Relaxed surfaces of NdAgSO (P4/nmm)

Miller indices refer to the conventional cell with roughly a = 4.0 Å, c = 9.0 Å. A slab's termination, or an adsorbate's site, needn't be the most stable one. Unless it was free, the lattice is the bulk crystal's, which may come from another functional.

A (001) slab (8 Ag, 8 Nd, 8 O and 8 S atoms), relaxed in r2SCAN with the first 20 atoms held:
32
Lattice="5.6679 0 0 0 5.6679 0 0 0 33.7009" pbc="T T F"
O 0 1.417 12.305
O 2.834 1.417 12.305
O 0 4.251 12.305
O 2.834 4.251 12.305
Nd 1.417 0 13.505
Nd 4.251 2.834 13.505
S 4.251 0 15.06
S 1.417 2.834 15.06
Ag 0 1.417 16.85
Ag 2.834 1.417 16.85
Ag 0 4.251 16.85
Ag 2.834 4.251 16.85
S 1.417 0 18.641
S 4.251 2.834 18.641
Nd 4.251 0 20.196
Nd 1.417 2.834 20.196
O 0 1.417 21.396
O 2.834 1.417 21.396
O 0 4.251 21.396
O 2.834 4.251 21.396
Ag 2.834 1.417 8.548
Ag 2.834 4.251 8.548
S 1.069 0 9.24
S 4.598 2.834 9.24
Nd 4.278 0 11.118
Nd 1.39 2.834 11.118
Nd 1.444 0 22.582
Nd 4.224 2.834 22.582
S 3.903 0 24.461
S 1.764 2.834 24.461
Ag 0 1.417 25.153
Ag 0 4.251 25.153

A (102) slab (8 Ag, 8 Nd, 8 O and 8 S atoms), relaxed in r2SCAN:
32
Lattice="4.0078 0 0 0 12.1196 0 0 0 26.0413" pbc="T T F"
O 1.002 4.018 7.786
S 1.002 7.357 8.045
Ag 1.002 10.137 8.126
Nd 3.006 4.927 8.542
Nd 1.002 1.863 8.624
S 3.006 11.596 8.719
Ag 3.006 8.515 9.089
O 3.006 2.761 9.34
Ag 1.002 7.46 10.716
O 1.002 1.447 10.852
S 1.002 4.79 11.107
Nd 1.002 11.314 11.473
Nd 3.006 2.343 11.672
S 3.006 8.848 11.897
O 3.006 0.089 12.276
Ag 3.006 6.181 12.263
Ag 1.002 4.805 13.778
O 1.002 10.897 13.765
S 1.002 2.139 14.144
Nd 1.002 8.643 14.369
Nd 3.006 11.791 14.568
S 3.006 6.196 14.934
O 3.006 9.539 15.189
Ag 3.006 3.526 15.325
O 1.002 8.225 16.702
Ag 1.002 2.471 16.953
S 1.002 11.509 17.322
Nd 3.006 9.123 17.417
Nd 1.002 6.059 17.499
Ag 3.006 0.849 17.915
S 3.006 3.629 17.996
O 3.006 6.968 18.255

A (213) slab (14 Ag, 14 Nd, 14 O and 14 S atoms), relaxed in r2SCAN with the first 24 atoms held:
56
Lattice="8.9617 0 0 -1.7923 10.5616 0 0 0 25.8688" pbc="T T F"
Nd -1.344 9.495 10.845
S 4.929 7.7 10.866
O 7.617 0.422 11.006
Ag 6.721 5.703 11.006
O 1.344 0.879 11.777
Ag 0.448 6.159 11.777
Nd 8.514 2.367 11.938
S 2.24 4.162 11.917
S 1.344 8.613 12.409
Nd 4.033 10.408 12.388
O 4.033 1.335 12.549
Ag 3.137 6.616 12.549
O 6.721 1.791 13.32
Ag 5.825 7.072 13.32
Nd 4.929 3.28 13.481
S 7.617 5.075 13.46
Nd 2.24 0.759 13.931
S 6.721 9.525 13.951
O 0.448 2.247 14.091
Ag -0.448 7.528 14.091
O 3.137 2.703 14.863
Ag 2.24 7.984 14.863
Nd 1.344 4.192 15.023
S 4.033 5.987 15.003
S 3.418 5.765 7.493
Ag 2.008 3.799 7.711
O 3.958 9.193 7.969
Nd 5.621 7.759 8.163
Ag 4.925 4.404 8.728
O 6.614 9.573 8.746
S 0.429 2.342 8.761
Nd 6.799 0.555 8.91
Ag -0.315 4.594 9.15
S -0.529 6.958 9.312
Nd 2.187 8.711 9.387
O 0.517 10.091 9.538
Ag 2.596 5.442 9.884
O 4.944 0.047 10.222
Nd 3.067 1.475 10.422
S 5.931 3.185 10.428
Nd 7.687 1.65 15.446
S 3.03 10.502 15.44
O 5.81 3.078 15.647
Ag 6.366 8.245 15.985
O -0.517 3.596 16.33
Nd 6.774 4.976 16.482
S 0.529 6.729 16.557
Ag 0.315 9.093 16.719
Nd 3.955 2.571 16.958
S 1.364 0.784 17.108
O 2.347 4.115 17.123
Ag 4.037 9.283 17.14
Nd 3.34 5.929 17.705
O 5.004 4.494 17.9
Ag 6.954 9.889 18.158
S 5.544 7.922 18.375

A (203) slab (14 Ag, 14 Nd, 14 O and 14 S atoms), relaxed in r2SCAN:
56
Lattice="4.0078 0 0 0 21.7969 0 0 0 27.5236" pbc="T T F"
S 1.002 5.084 7.588
O 1.002 1.804 7.817
Ag 3.006 6.342 7.916
Nd 3.006 2.827 8.412
Nd 1.002 21.644 9.039
Ag 1.002 17.795 9.203
S 3.006 19.366 9.516
O 3.006 0.886 9.592
S 1.002 15.213 9.591
O 1.002 11.94 9.664
Ag 1.002 6.326 9.891
Nd 3.006 12.955 10.311
Ag 3.006 16.466 10.636
Nd 1.002 9.93 10.739
S 1.002 3.261 10.974
S 3.006 7.52 11.175
O 1.002 21.676 11.301
O 3.006 10.871 11.355
Ag 3.006 4.92 11.465
Nd 3.006 0.905 11.95
Nd 1.002 19.559 12.283
Ag 1.002 15.567 12.404
S 1.002 13.052 12.945
O 3.006 20.584 12.919
O 1.002 9.763 13.008
S 3.006 17.203 13.137
Ag 1.002 3.974 13.407
Nd 3.006 10.758 13.706
Nd 1.002 7.568 13.818
Ag 3.006 14.352 14.116
S 1.002 1.123 14.387
O 3.006 8.562 14.516
S 3.006 5.273 14.579
O 1.002 19.539 14.605
Ag 3.006 2.759 15.12
Nd 3.006 20.563 15.241
Nd 1.002 17.421 15.574
Ag 1.002 13.406 16.059
O 1.002 7.455 16.169
O 3.006 18.446 16.223
S 1.002 10.806 16.348
S 3.006 15.065 16.55
Nd 3.006 8.396 16.784
Ag 1.002 1.859 16.888
Nd 1.002 5.371 17.213
Ag 3.006 11.999 17.633
S 3.006 3.112 17.933
O 3.006 6.385 17.86
O 1.002 17.44 17.931
S 1.002 20.756 18.007
Ag 3.006 0.53 18.321
Nd 3.006 18.479 18.485
Nd 1.002 15.499 19.112
Ag 1.002 11.984 19.607
O 3.006 16.521 19.707
S 3.006 13.241 19.935

A (203) slab (20 Ag, 20 Nd, 20 O and 20 S atoms), relaxed in r2SCAN:
80
Lattice="4.0078 0 0 0 21.7969 0 0 0 32.538" pbc="T T F"
S 1.002 5.131 7.672
O 1.002 1.879 7.919
Ag 3.006 6.392 8.062
Nd 3.006 2.905 8.529
Ag 1.002 17.935 9.108
Nd 1.002 21.722 9.111
S 1.002 15.193 9.444
S 3.006 19.421 9.545
O 1.002 11.882 9.604
O 3.006 0.935 9.684
Ag 1.002 6.263 10.03
Nd 3.006 12.892 10.231
Ag 3.006 16.497 10.306
Nd 1.002 9.872 10.726
S 1.002 3.278 11.083
S 3.006 7.501 11.247
O 3.006 10.84 11.305
O 1.002 21.707 11.38
Ag 3.006 4.922 11.681
Nd 3.006 0.935 12.041
Ag 1.002 15.752 12.074
Nd 1.002 19.587 12.339
S 1.002 13.093 12.787
O 1.002 9.756 12.987
O 3.006 20.595 12.989
S 3.006 17.22 13.102
Ag 1.002 3.874 13.581
Nd 3.006 10.754 13.673
Ag 3.006 14.633 13.719
Nd 1.002 7.603 13.927
S 1.002 1.137 14.501
O 3.006 8.615 14.587
S 3.006 5.225 14.663
O 1.002 19.522 14.652
Nd 3.006 20.531 15.323
Ag 3.006 2.671 15.367
Ag 1.002 13.509 15.412
Nd 1.002 17.413 15.614
S 1.002 10.915 16.133
O 1.002 7.5 16.237
O 3.006 18.408 16.301
S 3.006 14.993 16.405
Nd 3.006 8.495 16.924
Ag 3.006 12.399 17.126
Ag 1.002 1.44 17.171
Nd 1.002 5.377 17.215
O 3.006 6.386 17.886
S 1.002 20.683 17.875
S 3.006 2.974 18.037
O 1.002 17.293 17.951
Nd 3.006 18.305 18.611
Ag 1.002 11.275 18.819
Nd 1.002 15.154 18.865
Ag 3.006 0.237 18.957
S 1.002 8.688 19.436
O 1.002 5.313 19.549
O 3.006 16.152 19.551
S 3.006 12.815 19.751
Nd 3.006 6.32 20.199
Nd 1.002 3.177 20.496
Ag 3.006 10.156 20.464
Ag 1.002 20.986 20.857
O 3.006 4.201 21.158
O 1.002 15.068 21.233
S 1.002 18.407 21.291
S 3.006 0.833 21.455
Nd 3.006 16.035 21.812
Ag 1.002 9.411 22.232
Nd 1.002 13.016 22.307
Ag 3.006 19.645 22.508
O 1.002 3.176 22.854
O 3.006 14.026 22.934
S 1.002 6.487 22.993
S 3.006 10.715 23.094
Nd 3.006 4.186 23.426
Ag 3.006 7.973 23.43
Nd 1.002 1.206 24.009
Ag 1.002 19.515 24.476
O 3.006 2.232 24.619
S 3.006 20.777 24.866

A (103) slab (10 Ag, 10 Nd, 10 O and 10 S atoms), relaxed in r2SCAN:
40
Lattice="4.0078 0 0 0 15.0731 0 0 0 26.3968" pbc="T T F"
O 1.002 0.257 7.716
S 3.006 10.831 7.905
Nd 1.002 13.05 8.2
Ag 3.006 8.506 8.259
Nd 3.006 1.009 8.603
S 1.002 3.474 8.591
Ag 1.002 6.055 9.078
O 3.006 13.843 9.077
Ag 3.006 4.318 9.938
S 3.006 7.216 10.277
O 1.002 12.318 10.363
Nd 1.002 10.027 10.472
S 1.002 0.414 11.174
Ag 1.002 3.038 11.332
Nd 3.006 13.025 11.294
O 3.006 10.668 11.454
Ag 3.006 1.504 12.608
O 1.002 9.024 12.602
S 3.006 4.195 12.712
Nd 1.002 6.696 12.817
Nd 3.006 9.751 13.58
S 1.002 12.252 13.684
O 3.006 7.423 13.794
Ag 1.002 14.943 13.788
O 1.002 5.779 14.943
Nd 1.002 3.422 15.103
Ag 3.006 13.409 15.065
S 3.006 0.96 15.223
Nd 3.006 6.42 15.925
O 3.006 4.129 16.033
S 1.002 9.231 16.12
Ag 1.002 12.129 16.458
O 1.002 2.604 17.319
Ag 3.006 10.392 17.319
Nd 1.002 0.365 17.793
S 3.006 12.973 17.806
Ag 1.002 7.941 18.138
Nd 3.006 3.397 18.197
S 1.002 5.617 18.492
O 3.006 1.117 18.68

A (203) slab (14 Ag, 14 Nd, 14 O and 14 S atoms), relaxed in r2SCAN:
56
Lattice="4.0078 0 0 0 21.7969 0 0 0 27.2202" pbc="T T F"
Nd 1.002 2.01 8.031
Ag 1.002 19.982 8.06
O 3.006 3.001 8.362
S 1.002 17.328 8.414
S 3.006 21.538 8.446
O 1.002 13.993 8.647
Nd 3.006 15.002 9.256
Ag 3.006 18.611 9.353
Ag 1.002 8.177 9.798
Nd 1.002 11.988 9.815
S 1.002 5.517 10.143
O 1.002 2.119 10.199
S 3.006 9.693 10.19
O 3.006 13.002 10.389
Nd 3.006 3.219 10.753
Ag 3.006 6.801 11.117
Ag 1.002 17.833 11.086
Nd 1.002 0.003 11.233
O 3.006 1.049 11.825
S 1.002 15.269 11.821
S 3.006 19.427 11.998
O 1.002 11.905 12.083
Nd 3.006 12.92 12.741
Ag 1.002 5.93 12.817
Ag 3.006 16.822 12.775
Nd 1.002 9.753 13.064
S 1.002 3.283 13.416
O 1.002 21.751 13.528
O 3.006 10.789 13.692
S 3.006 7.46 13.804
Nd 3.006 0.99 14.156
Ag 3.006 4.813 14.403
Ag 1.002 15.718 14.445
Nd 1.002 19.62 14.479
O 3.006 20.635 15.137
S 1.002 13.113 15.222
O 1.002 9.694 15.395
S 3.006 17.271 15.399
Nd 3.006 10.74 15.987
Ag 1.002 3.942 16.103
Ag 3.006 14.707 16.134
Nd 1.002 7.524 16.468
O 1.002 19.538 16.831
S 1.002 1.051 17.031
O 3.006 8.625 17.021
S 3.006 5.227 17.077
Ag 3.006 2.566 17.422
Nd 3.006 20.553 17.405
Ag 1.002 13.929 17.867
Nd 1.002 17.538 17.964
O 3.006 18.547 18.573
S 1.002 11.002 18.774
S 3.006 15.212 18.806
O 1.002 7.742 18.858
Nd 3.006 8.733 19.19
Ag 3.006 12.558 19.16

A (101) slab (6 Ag, 6 Nd, 6 O and 6 S atoms), relaxed in r2SCAN:
24
Lattice="4.0078 0 0 0 9.9347 0 0 0 26.1323" pbc="T T F"
S 1.002 5.973 7.814
Ag 3.006 7.308 8.292
O 1.002 2.77 8.489
Nd 3.006 3.895 8.906
Nd 1.002 1.032 9.962
Ag 1.002 7.081 10.226
O 3.006 2.11 10.373
S 3.006 8.766 10.861
S 1.002 4.616 11.499
Ag 3.006 6.311 12.107
O 1.002 1.368 12.212
Nd 3.006 2.476 12.691
Nd 1.002 9.31 13.442
O 3.006 0.483 13.921
Ag 1.002 5.474 14.025
S 3.006 7.17 14.633
S 1.002 3.019 15.271
O 1.002 9.676 15.759
Ag 3.006 4.705 15.906
Nd 3.006 0.818 16.17
Nd 1.002 7.891 17.227
O 3.006 9.015 17.643
Ag 1.002 4.478 17.84
S 3.006 5.813 18.318
